Relaxed surfaces of BaTiCuTe3 (Cmcm)

Miller indices refer to the conventional cell with roughly a = 4.1 Å, b = 14.3 Å, c = 10.5 Å. A slab's termination, or an adsorbate's site, needn't be the most stable one. Unless it was free, the lattice is the bulk crystal's, which may come from another functional.

A (011) slab (6 Ba, 6 Cu, 18 Te and 6 Ti atoms, net moment 5.9 μB), relaxed in PBEsol:
36
Lattice="4.2014 0 0 0 17.9093 0 0 0 29.1955" pbc="T T F"
Te 2.101 5.106 8.493
Te 0 1.349 8.769
Cu 0 3.87 9.092
Te 2.101 9.945 9.527
Ti 2.101 2.627 10.188
Ba 0 7.206 10.331
Ba 0 16.116 10.449
Ti 0 11.54 10.554
Te 2.101 13.443 10.6
Te 0 3.863 11.827
Te 2.101 0.361 11.899
Cu 2.101 9.729 12.069
Cu 0 1.477 12.806
Te 2.101 7.317 13.044
Te 0 10.858 13.128
Te 0 15.636 13.837
Ba 2.101 3.851 14.55
Ti 0 8.475 14.598
Ba 2.101 13.098 14.645
Ti 2.101 17.43 14.598
Te 0 1.314 15.358
Te 0 6.092 16.068
Te 2.101 9.633 16.151
Cu 0 15.473 16.39
Cu 2.101 7.221 17.126
Te 2.101 16.589 17.297
Te 0 13.087 17.369
Te 2.101 3.507 18.595
Ti 0 5.41 18.642
Ba 0 0.834 18.746
Ba 0 9.744 18.865
Ti 2.101 14.323 19.008
Te 2.101 7.005 19.668
Cu 0 13.08 20.104
Te 0 15.601 20.427
Te 2.101 11.844 20.703

A (130) slab (8 Ba, 8 Cu, 24 Te and 8 Ti atoms, net moment 7.9 μB), relaxed in PBEsol with the first 20 atoms held:
48
Lattice="9.5782 0 0 0 10.6133 0 0 0 27.8203" pbc="T T F"
Te 0.532 7.96 11.67
Te 4.075 5.791 11.977
Te 4.075 10.129 11.977
Ti 1.285 0 12.328
Ti 1.285 5.307 12.328
Te 8.073 0.484 12.68
Te 8.073 4.822 12.68
Te 2.038 2.653 12.986
Ba 5.478 2.653 13.202
Cu 9.118 2.653 13.593
Cu 0.266 7.96 14.228
Ba 3.906 7.96 14.619
Te 7.346 7.96 14.834
Te 1.311 5.791 15.14
Te 1.311 10.129 15.14
Ti 8.099 0 15.492
Ti 8.099 5.307 15.492
Te 5.309 0.484 15.844
Te 5.309 4.822 15.844
Te 8.852 2.653 16.15
Te 3.12 7.96 8.359
Ba 9.321 7.96 8.427
Cu 5.59 7.96 8.47
Te 6.668 5.736 8.685
Te 6.668 10.184 8.685
Ti 3.978 5.398 9.384
Ti 3.978 10.522 9.384
Te 1.239 0.5 9.46
Te 1.239 4.806 9.46
Te 4.699 2.653 9.582
Ba 8.212 2.653 9.931
Cu 2.279 2.653 10.423
Cu 3.062 7.96 10.935
Ba 6.715 7.96 11.51
Ba 2.669 2.653 16.31
Cu 6.322 2.653 16.885
Cu 7.105 7.96 17.397
Ba 1.172 7.96 17.89
Te 4.685 7.96 18.238
Ti 5.406 0.091 18.436
Ti 5.406 5.216 18.436
Te 8.145 5.807 18.36
Te 8.145 10.113 18.36
Te 2.716 0.43 19.135
Te 2.716 4.877 19.135
Ba 0.063 2.653 19.393
Cu 3.794 2.653 19.35
Te 6.264 2.653 19.461

A (131) slab (8 Ba, 8 Cu, 24 Te and 8 Ti atoms, net moment 7.6 μB), relaxed in PBEsol with the first 19 atoms held:
48
Lattice="9.5782 0 0 2.7644 11.0749 0 0 0 27.3411" pbc="T T F"
Ti 1.285 2.374 11.386
Te 10.11 5.105 11.513
Ba 8.242 10.657 11.465
Te 8.073 1.809 11.584
Cu 11.882 10.545 11.839
Te 4.075 7.096 12.426
Ti 10.863 7.459 12.902
Te 8.073 7.823 13.377
Cu 9.845 4.374 13.964
Te 1.311 2.035 14.219
Ba 3.906 4.262 14.339
Te 11.617 9.814 14.29
Ti 8.099 1.47 14.418
Te 7.346 4.201 14.545
Ba 5.478 9.753 14.497
Te 5.309 0.905 14.616
Cu 9.118 9.641 14.871
Te 10.889 6.192 15.458
Ti 8.099 6.556 15.934
Te 6.868 3.966 7.936
Te 4.889 0.748 8.075
Te 3.233 6.042 8.248
Te 1.4 2.82 8.407
Ba 9.469 6.099 8.423
Ba 8.299 0.842 8.488
Cu 5.69 6.064 8.492
Ti 4.255 3.374 8.636
Te 6.783 8.119 9.284
Cu 2.94 1.181 9.579
Ti 4.139 8.061 9.964
Te 10.929 8.827 10.152
Cu 3.057 5.368 10.746
Te 4.768 10.583 11.163
Te 4.098 3.022 11.292
Ba 6.753 5.173 11.371
Te 5.246 6.92 16.007
Cu 7.169 3.43 17.033
Ti 5.392 0.565 17.184
Te 8.112 1.072 17.311
Ba 1.221 3.045 17.386
Te 8.766 8.944 17.393
Ba 2.714 8.796 17.621
Te 5.511 10.973 17.726
Te 4.689 3.275 17.856
Cu 6.233 8.477 17.908
Ti 5.851 5.676 18.223
Te 8.422 5.231 18.408
Te 4.985 7.404 19.911

A (001) slab (4 Ba, 4 Cu, 12 Te and 4 Ti atoms, net moment 3.9 μB), relaxed in PBEsol with the first 6 atoms held:
24
Lattice="4.2014 0 0 0 14.4257 0 0 0 26.4133" pbc="T T F"
Cu 2.101 0.483 13.207
Ba 0 3.481 13.207
Te 2.101 6.212 13.207
Cu 0 7.696 13.207
Ba 2.101 10.694 13.207
Te 0 13.425 13.207
Te 2.101 8.206 7.601
Ba 0 10.818 8.326
Cu 0 7.491 8.795
Te 2.101 13.03 9.656
Te 0 5.274 9.988
Ti 2.101 7.072 10.465
Ti 0 0.088 10.801
Te 2.101 1.929 11.013
Te 0 9.05 11.082
Te 2.101 1.837 15.331
Te 0 9.142 15.4
Ti 2.101 7.301 15.612
Ti 0 14.285 15.948
Te 2.101 12.487 16.425
Te 0 5.817 16.757
Cu 2.101 0.279 17.618
Ba 2.101 3.605 18.087
Te 0 0.993 18.812
